Relaxed surfaces of Fe2CuV3O12 (P-1)

Miller indices refer to the conventional cell with roughly a = 6.7 Å, b = 8.1 Å, c = 9.3 Å, alpha = 96.7°, beta = 106.6°, gamma = 101.6°. A slab's termination, or an adsorbate's site, needn't be the most stable one. Unless it was free, the lattice is the bulk crystal's, which may come from another functional.

A (01-1) slab (8 Cu, 16 Fe, 96 O and 24 V atoms), relaxed in r2SCAN:
144
Lattice="11.0023 0 0 2.607 12.9222 0 0 0 26.1443" pbc="T T F"
O 8.437 3.035 7.523
O 10.895 4.315 7.459
O 9.74 9.496 7.524
O 12.198 10.776 7.459
O 6.037 1.652 7.587
O 2.488 5.523 7.563
O 7.34 8.113 7.587
O 3.791 11.984 7.563
O 3.469 0.346 7.686
O 9.95 0.698 7.687
O 4.772 6.807 7.686
O 11.253 7.159 7.687
O 3.725 3.283 7.846
O 5.967 4.621 7.756
O 5.028 9.744 7.846
O 7.271 11.082 7.756
Fe 10.261 2.573 8.035
Fe 4.125 5.027 7.953
Fe 11.565 9.034 8.035
Fe 5.429 11.488 7.953
V 6.858 3.022 8.118
V 11.798 5.6 8.12
Cu 6.672 6.426 8.052
V 8.162 9.483 8.118
V 13.102 12.061 8.12
Cu 7.976 12.887 8.052
O 1.245 2.067 8.263
O 2.549 8.528 8.263
V 2.877 1.887 8.487
V 4.181 8.348 8.487
O 7.947 6.01 9.392
O 9.251 12.471 9.392
O 6.961 2.936 9.781
O 11.767 5.399 9.785
O 8.264 9.397 9.781
O 13.07 11.86 9.785
O 9.975 2.748 9.907
O 4.166 5.251 9.856
O 11.278 9.209 9.907
O 5.469 11.712 9.856
O 3.223 1.772 10.107
O 4.526 8.233 10.107
V 8.024 6.074 11.056
V 9.328 12.535 11.056
V 10.026 2.419 11.541
V 4.02 4.979 11.496
O 9.615 5.862 11.512
V 11.33 8.881 11.541
V 5.324 11.44 11.496
O 10.918 12.323 11.512
O 6.143 1.192 11.643
O 7.447 7.653 11.643
Fe 6.686 2.981 11.662
O 7.033 4.757 11.711
Fe 11.549 5.486 11.693
Fe 7.99 9.443 11.662
O 8.336 11.218 11.711
Fe 12.852 11.947 11.693
O 10.698 0.902 11.825
O 4.821 3.367 11.782
O 12.001 7.363 11.825
O 6.124 9.828 11.782
Cu 3.852 1.69 11.904
O 2.417 4.816 11.858
Cu 5.156 8.151 11.904
O 3.721 11.277 11.858
O 8.396 2.513 12.216
O 9.699 8.974 12.216
O 11.02 3.627 12.296
O 4.652 6.367 12.333
O 12.323 10.089 12.296
O 5.956 12.828 12.333
O 3.872 1.868 13.848
O 11.543 5.589 13.811
O 5.176 8.329 13.848
O 12.847 12.051 13.811
O 6.496 2.982 13.929
O 7.8 9.444 13.929
Cu 11.04 3.806 14.24
Cu 12.343 10.267 14.24
O 1.473 0.679 14.286
O 4.194 4.594 14.319
O 2.776 7.14 14.286
O 5.498 11.055 14.319
O 7.859 0.739 14.434
O 10.071 2.128 14.362
O 9.163 7.2 14.434
O 11.375 8.589 14.362
Fe 3.343 0.01 14.451
Fe 8.206 2.514 14.482
O 8.749 4.303 14.501
Fe 4.647 6.471 14.451
Fe 9.509 8.975 14.482
O 10.052 10.764 14.501
V 10.872 0.516 14.648
V 4.866 3.076 14.603
O 6.581 6.095 14.633
V 12.175 6.977 14.648
V 6.169 9.537 14.604
O 7.884 12.556 14.633
V 8.171 5.883 15.088
V 9.475 12.344 15.088
O 11.669 3.723 16.037
O 12.973 10.184 16.037
O 4.917 2.747 16.237
O 6.221 9.209 16.237
O 10.726 0.244 16.289
O 12.03 6.705 16.289
O 3.125 0.096 16.359
O 7.931 2.56 16.363
O 4.429 6.558 16.359
O 9.235 9.021 16.363
O 8.248 5.947 16.752
O 9.552 12.408 16.752
V 1.012 3.608 17.658
V 2.316 10.07 17.658
O 2.645 3.429 17.882
O 3.948 9.89 17.882
V 8.034 2.473 18.027
V 4.397 6.357 18.024
V 9.337 8.935 18.027
V 5.701 12.818 18.024
Fe 4.631 2.922 18.11
Cu 9.523 5.531 18.093
Fe 5.934 9.383 18.11
Cu 10.827 11.992 18.093
Fe 10.767 0.469 18.191
Fe 12.07 6.93 18.192
O 11.167 2.213 18.298
O 12.471 8.674 18.298
O 8.925 0.875 18.388
O 10.228 7.336 18.388
O 4.942 4.797 18.457
O 11.423 5.15 18.458
O 6.246 11.258 18.457
O 12.727 11.611 18.458
O 6.455 2.461 18.621
O 8.855 3.843 18.558
O 2.706 6.433 18.582
O 7.758 8.922 18.621
O 10.159 10.305 18.558
O 4.009 12.894 18.582
O 3.997 1.181 18.685
O 5.301 7.642 18.685

A (01-1) slab with H added as an adsorbate (8 Cu, 16 Fe, 1 H, 96 O and 24 V atoms, net moment 1 μB), relaxed in r2SCAN with the first 72 atoms held:
145
Lattice="11.0023 0 0 2.607 12.9222 0 0 0 26.1443" pbc="T T F"
O 10.895 4.315 6.209
O 12.198 10.776 6.209
O 6.037 1.652 6.337
O 8.437 3.035 6.273
O 2.488 5.523 6.313
O 7.34 8.113 6.337
O 9.74 9.496 6.274
O 3.791 11.984 6.313
O 3.469 0.346 6.436
O 9.95 0.698 6.437
O 4.772 6.807 6.436
O 11.253 7.159 6.437
O 5.967 4.621 6.506
O 7.271 11.082 6.506
O 3.725 3.283 6.596
O 5.028 9.744 6.596
Fe 4.125 5.027 6.703
Fe 5.429 11.488 6.703
Fe 10.261 2.573 6.785
Cu 6.672 6.426 6.802
Fe 11.565 9.034 6.785
Cu 7.976 12.887 6.802
V 6.858 3.022 6.868
V 11.798 5.6 6.87
V 8.162 9.483 6.868
V 13.102 12.061 6.87
O 1.245 2.067 7.013
O 2.549 8.528 7.013
V 2.877 1.887 7.237
V 4.181 8.348 7.237
O 7.947 6.01 8.142
O 9.251 12.471 8.142
O 6.961 2.936 8.531
O 11.767 5.399 8.535
O 8.264 9.397 8.531
O 13.07 11.86 8.535
O 4.166 5.251 8.606
O 5.469 11.712 8.606
O 9.975 2.748 8.657
O 11.278 9.209 8.657
O 3.223 1.772 8.857
O 4.526 8.233 8.857
V 8.024 6.074 9.806
V 9.328 12.535 9.806
V 4.02 4.979 10.246
V 5.324 11.44 10.246
V 10.026 2.419 10.291
O 9.615 5.862 10.262
V 11.33 8.881 10.291
O 10.918 12.323 10.262
O 6.143 1.192 10.393
Fe 6.686 2.981 10.412
Fe 11.549 5.486 10.443
O 7.447 7.653 10.393
Fe 7.99 9.443 10.412
Fe 12.852 11.947 10.443
O 4.821 3.367 10.532
O 7.033 4.757 10.461
O 6.124 9.828 10.532
O 8.336 11.218 10.461
O 10.698 0.902 10.575
O 2.417 4.816 10.608
O 12.001 7.363 10.575
O 3.721 11.277 10.608
Cu 3.852 1.69 10.654
Cu 5.156 8.151 10.654
O 8.396 2.513 10.966
O 11.02 3.627 11.046
O 9.699 8.974 10.966
O 12.323 10.089 11.046
O 4.652 6.367 11.083
O 5.956 12.828 11.083
O 3.871 1.873 12.594
O 11.558 5.587 12.554
O 5.166 8.333 12.586
O 7.744 9.466 12.634
O 12.866 12.058 12.567
O 6.499 2.989 12.674
O 1.497 0.675 13.047
Cu 11.051 3.812 12.998
O 2.813 7.109 13.026
Cu 12.333 10.27 12.993
O 10.104 2.12 13.132
O 4.182 4.584 13.078
O 11.449 8.553 13.091
O 5.476 11.07 13.103
O 7.872 0.77 13.225
Fe 8.224 2.518 13.238
Fe 4.672 6.464 13.181
O 9.107 7.061 13.242
Fe 9.515 8.96 13.218
Fe 5.983 12.913 13.165
V 4.873 3.077 13.337
O 8.773 4.256 13.266
V 6.166 9.54 13.331
O 10.103 10.903 13.335
V 10.897 0.513 13.4
O 6.537 6.047 13.416
V 12.213 6.971 13.391
O 7.866 12.579 13.432
V 8.141 5.828 13.89
V 9.476 12.388 13.909
O 0.769 3.688 14.79
O 12.975 10.184 14.799
O 4.939 2.743 14.983
O 12.078 6.688 15.048
O 6.257 9.166 14.971
O 10.767 0.229 15.058
O 7.931 2.571 15.144
O 4.41 6.607 15.125
O 9.265 9.006 15.111
O 3.093 0.114 15.161
O 8.219 5.881 15.572
O 9.53 12.477 15.599
V 1.065 3.574 16.414
V 2.339 10.053 16.407
O 3.977 9.887 16.605
O 2.701 3.321 16.702
V 8.03 2.459 16.795
Fe 4.674 3.045 16.808
Cu 9.547 5.491 16.836
V 4.396 6.39 16.772
V 9.362 8.91 16.765
Fe 5.963 9.307 16.805
Cu 10.858 11.962 16.813
V 5.664 12.761 16.784
Fe 10.758 0.461 16.924
Fe 12.089 6.91 16.916
O 11.175 2.2 17.038
O 8.938 0.865 17.15
O 10.252 7.309 17.129
O 12.512 8.651 17.058
O 5.008 4.839 17.188
O 11.457 5.103 17.192
O 6.234 11.243 17.153
O 12.759 11.61 17.214
O 8.861 3.809 17.346
O 10.197 10.275 17.295
O 6.437 2.43 17.407
O 2.723 6.405 17.357
O 7.777 8.929 17.368
O 4.051 12.914 17.393
O 5.301 7.655 17.47
O 4.164 1.131 17.554
H 5.028 0.798 17.837

A (01-1) slab with H added as an adsorbate (8 Cu, 16 Fe, 1 H, 96 O and 24 V atoms, net moment 1 μB), relaxed in r2SCAN with the first 72 atoms held:
145
Lattice="11.0023 0 0 2.607 12.9222 0 0 0 26.1443" pbc="T T F"
O 10.895 4.315 6.209
O 12.198 10.776 6.209
O 6.037 1.652 6.337
O 8.437 3.035 6.273
O 2.488 5.523 6.313
O 7.34 8.113 6.337
O 9.74 9.496 6.274
O 3.791 11.984 6.313
O 3.469 0.346 6.436
O 9.95 0.698 6.437
O 4.772 6.807 6.436
O 11.253 7.159 6.437
O 5.967 4.621 6.506
O 7.271 11.082 6.506
O 3.725 3.283 6.596
O 5.028 9.744 6.596
Fe 4.125 5.027 6.703
Fe 5.429 11.488 6.703
Fe 10.261 2.573 6.785
Cu 6.672 6.426 6.802
Fe 11.565 9.034 6.785
Cu 7.976 12.887 6.802
V 6.858 3.022 6.868
V 11.798 5.6 6.87
V 8.162 9.483 6.868
V 13.102 12.061 6.87
O 1.245 2.067 7.013
O 2.549 8.528 7.013
V 2.877 1.887 7.237
V 4.181 8.348 7.237
O 7.947 6.01 8.142
O 9.251 12.471 8.142
O 6.961 2.936 8.531
O 11.767 5.399 8.535
O 8.264 9.397 8.531
O 13.07 11.86 8.535
O 4.166 5.251 8.606
O 5.469 11.712 8.606
O 9.975 2.748 8.657
O 11.278 9.209 8.657
O 3.223 1.772 8.857
O 4.526 8.233 8.857
V 8.024 6.074 9.806
V 9.328 12.535 9.806
V 4.02 4.979 10.246
V 5.324 11.44 10.246
V 10.026 2.419 10.291
O 9.615 5.862 10.262
V 11.33 8.881 10.291
O 10.918 12.323 10.262
O 6.143 1.192 10.393
Fe 6.686 2.981 10.412
Fe 11.549 5.486 10.443
O 7.447 7.653 10.393
Fe 7.99 9.443 10.412
Fe 12.852 11.947 10.443
O 4.821 3.367 10.532
O 7.033 4.757 10.461
O 6.124 9.828 10.532
O 8.336 11.218 10.461
O 10.698 0.902 10.575
O 2.417 4.816 10.608
O 12.001 7.363 10.575
O 3.721 11.277 10.608
Cu 3.852 1.69 10.654
Cu 5.156 8.151 10.654
O 8.396 2.513 10.966
O 11.02 3.627 11.046
O 9.699 8.974 10.966
O 12.323 10.089 11.046
O 4.652 6.367 11.083
O 5.956 12.828 11.083
O 11.557 5.592 12.548
O 3.882 1.862 12.598
O 5.17 8.336 12.585
O 7.746 9.476 12.626
O 12.861 12.055 12.556
O 6.499 2.978 12.662
O 1.495 0.689 12.991
Cu 11.07 3.809 12.997
O 2.812 7.118 13.013
Cu 12.339 10.264 12.989
O 10.102 2.12 13.148
O 4.178 4.586 13.071
O 11.439 8.557 13.071
O 5.481 11.079 13.095
Fe 3.357 0.007 13.201
Fe 8.219 2.522 13.246
O 8.769 4.251 13.248
Fe 4.664 6.466 13.184
O 9.098 7.052 13.221
Fe 9.51 8.932 13.17
O 7.877 0.754 13.283
V 4.875 3.08 13.335
V 6.166 9.547 13.325
V 10.905 0.513 13.373
O 6.532 6.037 13.411
V 12.212 6.977 13.384
O 10.091 10.917 13.418
O 7.885 12.583 13.496
V 8.133 5.818 13.881
V 9.476 12.397 13.978
O 0.807 3.74 14.762
O 12.912 10.173 14.808
O 10.832 0.189 15.026
O 4.947 2.759 14.978
O 12.08 6.713 15.04
O 6.252 9.176 14.965
O 3.081 0.125 15.149
O 7.865 2.619 15.124
O 4.411 6.631 15.118
O 9.241 8.984 15.071
O 8.218 5.873 15.56
O 9.492 12.51 15.719
V 1.102 3.63 16.395
V 2.294 10.055 16.417
O 3.94 9.937 16.609
O 2.748 3.369 16.709
V 9.383 8.934 16.715
V 8 2.462 16.773
Fe 4.661 3.082 16.808
Cu 9.536 5.489 16.836
V 4.401 6.417 16.768
Fe 5.95 9.343 16.798
Cu 10.891 12.008 16.767
V 5.715 12.761 16.79
Fe 10.838 0.488 16.859
Fe 12.084 6.911 16.92
O 11.224 2.313 17.013
O 8.882 0.841 17.063
O 10.236 7.333 17.107
O 12.508 8.639 17.082
O 6.286 11.226 17.14
O 5.042 4.882 17.175
O 11.444 5.149 17.196
O 10.257 10.345 17.166
O 12.664 11.572 17.242
O 8.861 3.791 17.336
O 2.727 6.402 17.345
O 7.822 8.959 17.335
O 6.425 2.465 17.411
O 4.162 12.914 17.447
O 4.217 1.139 17.532
O 5.299 7.698 17.463
H 5.11 0.828 17.741

A (01-1) slab (8 Cu, 16 Fe, 96 O and 24 V atoms), relaxed in r2SCAN with the first 72 atoms held:
144
Lattice="11.0023 0 0 2.607 12.9222 0 0 0 26.1443" pbc="T T F"
O 10.895 4.315 6.209
O 12.198 10.776 6.209
O 6.037 1.652 6.337
O 8.437 3.035 6.273
O 2.488 5.523 6.313
O 7.34 8.113 6.337
O 9.74 9.496 6.274
O 3.791 11.984 6.313
O 3.469 0.346 6.436
O 9.95 0.698 6.437
O 4.772 6.807 6.436
O 11.253 7.159 6.437
O 5.967 4.621 6.506
O 7.271 11.082 6.506
O 3.725 3.283 6.596
O 5.028 9.744 6.596
Fe 4.125 5.027 6.703
Fe 5.429 11.488 6.703
Fe 10.261 2.573 6.785
Cu 6.672 6.426 6.802
Fe 11.565 9.034 6.785
Cu 7.976 12.887 6.802
V 6.858 3.022 6.868
V 11.798 5.6 6.87
V 8.162 9.483 6.868
V 13.102 12.061 6.87
O 1.245 2.067 7.013
O 2.549 8.528 7.013
V 2.877 1.887 7.237
V 4.181 8.348 7.237
O 7.947 6.01 8.142
O 9.251 12.471 8.142
O 6.961 2.936 8.531
O 11.767 5.399 8.535
O 8.264 9.397 8.531
O 13.07 11.86 8.535
O 4.166 5.251 8.606
O 5.469 11.712 8.606
O 9.975 2.748 8.657
O 11.278 9.209 8.657
O 3.223 1.772 8.857
O 4.526 8.233 8.857
V 8.024 6.074 9.806
V 9.328 12.535 9.806
V 4.02 4.979 10.246
V 5.324 11.44 10.246
V 10.026 2.419 10.291
O 9.615 5.862 10.262
V 11.33 8.881 10.291
O 10.918 12.323 10.262
O 6.143 1.192 10.393
Fe 6.686 2.981 10.412
Fe 11.549 5.486 10.443
O 7.447 7.653 10.393
Fe 7.99 9.443 10.412
Fe 12.852 11.947 10.443
O 4.821 3.367 10.532
O 7.033 4.757 10.461
O 6.124 9.828 10.532
O 8.336 11.218 10.461
O 10.698 0.902 10.575
O 2.417 4.816 10.608
O 12.001 7.363 10.575
O 3.721 11.277 10.608
Cu 3.852 1.69 10.654
Cu 5.156 8.151 10.654
O 8.396 2.513 10.966
O 11.02 3.627 11.046
O 9.699 8.974 10.966
O 12.323 10.089 11.046
O 4.652 6.367 11.083
O 5.956 12.828 11.083
O 3.878 1.867 12.595
O 11.563 5.589 12.555
O 5.169 8.327 12.589
O 7.742 9.463 12.644
O 12.868 12.053 12.567
O 6.504 2.982 12.7
O 1.487 0.682 13.037
Cu 11.05 3.819 13.002
O 2.82 7.112 13.032
Cu 12.337 10.27 13.004
O 10.097 2.135 13.137
O 4.183 4.574 13.073
O 11.455 8.554 13.099
O 5.473 11.065 13.077
O 7.889 0.769 13.207
Fe 8.228 2.518 13.202
Fe 4.677 6.448 13.159
O 9.112 7.061 13.24
Fe 9.515 8.964 13.219
Fe 5.991 12.912 13.16
O 8.78 4.262 13.265
V 6.161 9.542 13.336
O 10.119 10.891 13.324
V 10.892 0.515 13.396
V 4.868 3.066 13.37
O 6.539 6.048 13.414
V 12.219 6.974 13.392
O 7.881 12.568 13.405
V 8.145 5.829 13.887
V 9.488 12.384 13.886
O 0.817 3.694 14.787
O 13.012 10.178 14.814
O 4.891 2.738 15.007
O 12.083 6.688 15.049
O 6.231 9.194 14.984
O 3.098 0.111 15.111
O 10.752 0.242 15.05
O 7.903 2.579 15.146
O 4.397 6.514 15.121
O 9.256 9.001 15.111
O 8.221 5.883 15.57
O 9.547 12.481 15.567
V 1.109 3.592 16.409
V 2.339 10.061 16.431
O 2.775 3.39 16.727
O 3.971 9.874 16.674
V 7.976 2.465 16.78
Cu 9.544 5.484 16.829
V 4.404 6.31 16.756
V 9.355 8.914 16.765
Fe 5.959 9.362 16.822
Cu 10.85 11.985 16.814
V 5.709 12.836 16.75
Fe 10.775 0.475 16.922
Fe 4.603 2.925 16.907
Fe 12.09 6.917 16.914
O 11.215 2.242 17.02
O 8.93 0.902 17.133
O 10.253 7.303 17.125
O 12.501 8.652 17.069
O 4.98 4.679 17.165
O 11.462 5.1 17.183
O 6.251 11.285 17.161
O 12.747 11.625 17.216
O 1.429 0.006 17.34
O 8.823 3.802 17.326
O 2.742 6.405 17.338
O 10.194 10.282 17.277
O 4.075 1.242 17.384
O 6.328 2.476 17.362
O 5.323 7.583 17.393
O 7.77 8.931 17.369

A (01-1) slab (8 Cu, 16 Fe, 96 O and 24 V atoms), relaxed in HSE06+D4 with the first 72 atoms held:
144
Lattice="11.0023 0 0 2.607 12.9222 0 0 0 26.1443" pbc="T T F"
O 10.895 4.315 6.209
O 12.198 10.776 6.209
O 6.037 1.652 6.337
O 8.437 3.035 6.273
O 2.488 5.523 6.313
O 7.34 8.113 6.337
O 9.74 9.496 6.274
O 3.791 11.984 6.313
O 3.469 0.346 6.436
O 9.95 0.698 6.437
O 4.772 6.807 6.436
O 11.253 7.159 6.437
O 5.967 4.621 6.506
O 7.271 11.082 6.506
O 3.725 3.283 6.596
O 5.028 9.744 6.596
Fe 4.125 5.027 6.703
Fe 5.429 11.488 6.703
Fe 10.261 2.573 6.785
Cu 6.672 6.426 6.802
Fe 11.565 9.034 6.785
Cu 7.976 12.887 6.802
V 6.858 3.022 6.868
V 11.798 5.6 6.87
V 8.162 9.483 6.868
V 13.102 12.061 6.87
O 1.245 2.067 7.013
O 2.549 8.528 7.013
V 2.877 1.887 7.237
V 4.181 8.348 7.237
O 7.947 6.01 8.142
O 9.251 12.471 8.142
O 6.961 2.936 8.531
O 11.767 5.399 8.535
O 8.264 9.397 8.531
O 13.07 11.86 8.535
O 4.166 5.251 8.606
O 5.469 11.712 8.606
O 9.975 2.748 8.657
O 11.278 9.209 8.657
O 3.223 1.772 8.857
O 4.526 8.233 8.857
V 8.024 6.074 9.806
V 9.328 12.535 9.806
V 4.02 4.979 10.246
V 5.324 11.44 10.246
V 10.026 2.419 10.291
O 9.615 5.862 10.262
V 11.33 8.881 10.291
O 10.918 12.323 10.262
O 6.143 1.192 10.393
Fe 6.686 2.981 10.412
Fe 11.549 5.486 10.443
O 7.447 7.653 10.393
Fe 7.99 9.443 10.412
Fe 12.852 11.947 10.443
O 4.821 3.367 10.532
O 7.033 4.757 10.461
O 6.124 9.828 10.532
O 8.336 11.218 10.461
O 10.698 0.902 10.575
O 2.417 4.816 10.608
O 12.001 7.363 10.575
O 3.721 11.277 10.608
Cu 3.852 1.69 10.654
Cu 5.156 8.151 10.654
O 8.396 2.513 10.966
O 11.02 3.627 11.046
O 9.699 8.974 10.966
O 12.323 10.089 11.046
O 4.652 6.367 11.083
O 5.956 12.828 11.083
O 3.875 1.868 12.616
O 11.547 5.597 12.558
O 5.179 8.329 12.616
O 12.85 12.058 12.558
O 6.495 2.964 12.679
O 7.798 9.425 12.679
O 1.454 0.671 13.045
Cu 11.052 3.795 12.993
O 2.758 7.133 13.045
Cu 12.356 10.257 12.993
O 10.056 2.11 13.109
O 4.219 4.572 13.073
O 11.359 8.571 13.109
O 5.523 11.033 13.073
Fe 3.333 0.013 13.184
O 7.839 0.741 13.168
Fe 8.203 2.501 13.223
O 8.722 4.285 13.241
Fe 4.636 6.474 13.184
O 9.143 7.202 13.168
Fe 9.507 8.963 13.223
O 10.025 10.746 13.241
V 4.871 3.068 13.35
V 6.175 9.529 13.35
V 10.865 0.51 13.389
O 6.591 6.092 13.379
V 12.168 6.971 13.389
O 7.894 12.553 13.379
V 8.162 5.874 13.81
V 9.466 12.336 13.81
O 11.725 3.692 14.782
O 13.029 10.153 14.782
O 10.707 0.236 15.004
O 4.927 2.751 14.964
O 12.01 6.697 15.004
O 6.231 9.212 14.964
O 3.126 0.065 15.105
O 7.964 2.535 15.118
O 4.429 6.526 15.105
O 9.268 8.996 15.118
O 8.265 5.927 15.448
O 9.568 12.388 15.448
V 1.034 3.581 16.388
V 2.338 10.042 16.388
O 2.642 3.392 16.627
O 3.945 9.853 16.627
V 4.4 6.339 16.748
V 5.703 12.8 16.748
V 8.045 2.46 16.762
Fe 4.645 2.903 16.839
V 9.349 8.921 16.762
Fe 5.949 9.364 16.839
Fe 10.77 0.453 16.914
Cu 9.518 5.525 16.856
Fe 12.074 6.914 16.914
Cu 10.822 11.986 16.856
O 11.172 2.195 17.003
O 12.476 8.656 17.003
O 8.94 0.864 17.134
O 10.244 7.325 17.134
O 4.926 4.789 17.182
O 11.446 5.132 17.156
O 6.229 11.25 17.182
O 12.749 11.593 17.156
O 6.475 2.44 17.337
O 8.839 3.822 17.291
O 2.704 6.436 17.291
O 7.778 8.901 17.337
O 10.143 10.283 17.291
O 4.007 12.897 17.291
O 4.003 1.146 17.394
O 5.306 7.607 17.395

A (01-1) slab with H added as an adsorbate (8 Cu, 16 Fe, 1 H, 96 O and 24 V atoms, net moment 1 μB), relaxed in HSE06+D4 with the first 72 atoms held:
145
Lattice="11.0023 0 0 2.607 12.9222 0 0 0 26.1443" pbc="T T F"
O 10.895 4.315 6.209
O 12.198 10.776 6.209
O 6.037 1.652 6.337
O 8.437 3.035 6.273
O 2.488 5.523 6.313
O 7.34 8.113 6.337
O 9.74 9.496 6.274
O 3.791 11.984 6.313
O 3.469 0.346 6.436
O 9.95 0.698 6.437
O 4.772 6.807 6.436
O 11.253 7.159 6.437
O 5.967 4.621 6.506
O 7.271 11.082 6.506
O 3.725 3.283 6.596
O 5.028 9.744 6.596
Fe 4.125 5.027 6.703
Fe 5.429 11.488 6.703
Fe 10.261 2.573 6.785
Cu 6.672 6.426 6.802
Fe 11.565 9.034 6.785
Cu 7.976 12.887 6.802
V 6.858 3.022 6.868
V 11.798 5.6 6.87
V 8.162 9.483 6.868
V 13.102 12.061 6.87
O 1.245 2.067 7.013
O 2.549 8.528 7.013
V 2.877 1.887 7.237
V 4.181 8.348 7.237
O 7.947 6.01 8.142
O 9.251 12.471 8.142
O 6.961 2.936 8.531
O 11.767 5.399 8.535
O 8.264 9.397 8.531
O 13.07 11.86 8.535
O 4.166 5.251 8.606
O 5.469 11.712 8.606
O 9.975 2.748 8.657
O 11.278 9.209 8.657
O 3.223 1.772 8.857
O 4.526 8.233 8.857
V 8.024 6.074 9.806
V 9.328 12.535 9.806
V 4.02 4.979 10.246
V 5.324 11.44 10.246
V 10.026 2.419 10.291
O 9.615 5.862 10.262
V 11.33 8.881 10.291
O 10.918 12.323 10.262
O 6.143 1.192 10.393
Fe 6.686 2.981 10.412
Fe 11.549 5.486 10.443
O 7.447 7.653 10.393
Fe 7.99 9.443 10.412
Fe 12.852 11.947 10.443
O 4.821 3.367 10.532
O 7.033 4.757 10.461
O 6.124 9.828 10.532
O 8.336 11.218 10.461
O 10.698 0.902 10.575
O 2.417 4.816 10.608
O 12.001 7.363 10.575
O 3.721 11.277 10.608
Cu 3.852 1.69 10.654
Cu 5.156 8.151 10.654
O 8.396 2.513 10.966
O 11.02 3.627 11.046
O 9.699 8.974 10.966
O 12.323 10.089 11.046
O 4.652 6.367 11.083
O 5.956 12.828 11.083
O 3.875 1.874 12.61
O 11.571 5.591 12.557
O 5.168 8.336 12.602
O 7.736 9.45 12.622
O 12.88 12.061 12.568
O 6.495 2.971 12.672
Cu 11.061 3.802 12.999
O 2.802 7.102 13.03
Cu 12.355 10.256 12.994
O 1.484 0.667 13.055
O 10.097 2.099 13.131
O 4.205 4.56 13.089
O 11.448 8.535 13.093
O 5.499 11.049 13.108
Fe 5.988 12.91 13.145
O 7.861 0.772 13.2
Fe 8.224 2.504 13.226
Fe 4.675 6.464 13.165
O 9.077 7.04 13.218
Fe 9.519 8.942 13.198
V 4.88 3.066 13.333
O 8.752 4.232 13.252
V 6.174 9.531 13.321
O 10.078 10.905 13.318
V 10.899 0.506 13.395
O 6.54 6.038 13.411
V 12.218 6.964 13.384
O 7.877 12.576 13.419
V 8.131 5.815 13.86
V 9.472 12.383 13.874
O 0.808 3.655 14.799
O 13.025 10.156 14.804
O 6.277 9.163 14.942
O 10.763 0.222 15.03
O 4.951 2.734 14.959
O 12.082 6.679 15.018
O 7.959 2.546 15.144
O 4.41 6.58 15.123
O 9.296 8.982 15.104
O 3.107 0.093 15.156
O 8.239 5.86 15.518
O 9.555 12.461 15.541
V 1.09 3.548 16.401
V 2.371 10.029 16.393
O 3.986 9.857 16.593
O 2.704 3.299 16.688
V 4.404 6.372 16.748
V 9.382 8.898 16.738
V 8.047 2.446 16.775
Fe 4.695 3.027 16.784
Cu 9.553 5.488 16.826
Fe 5.991 9.28 16.777
Cu 10.869 11.956 16.801
V 5.675 12.745 16.756
Fe 10.768 0.448 16.9
Fe 12.105 6.898 16.891
O 11.198 2.176 17.015
O 12.539 8.635 17.027
O 8.967 0.858 17.137
O 11.486 5.087 17.146
O 10.284 7.304 17.11
O 6.232 11.238 17.118
O 4.999 4.831 17.159
O 12.791 11.6 17.172
O 8.859 3.784 17.318
O 2.731 6.405 17.327
O 7.808 8.913 17.334
O 10.199 10.249 17.261
O 4.067 12.908 17.349
O 6.464 2.414 17.376
O 5.316 7.622 17.427
O 4.184 1.112 17.513
H 5.043 0.786 17.81
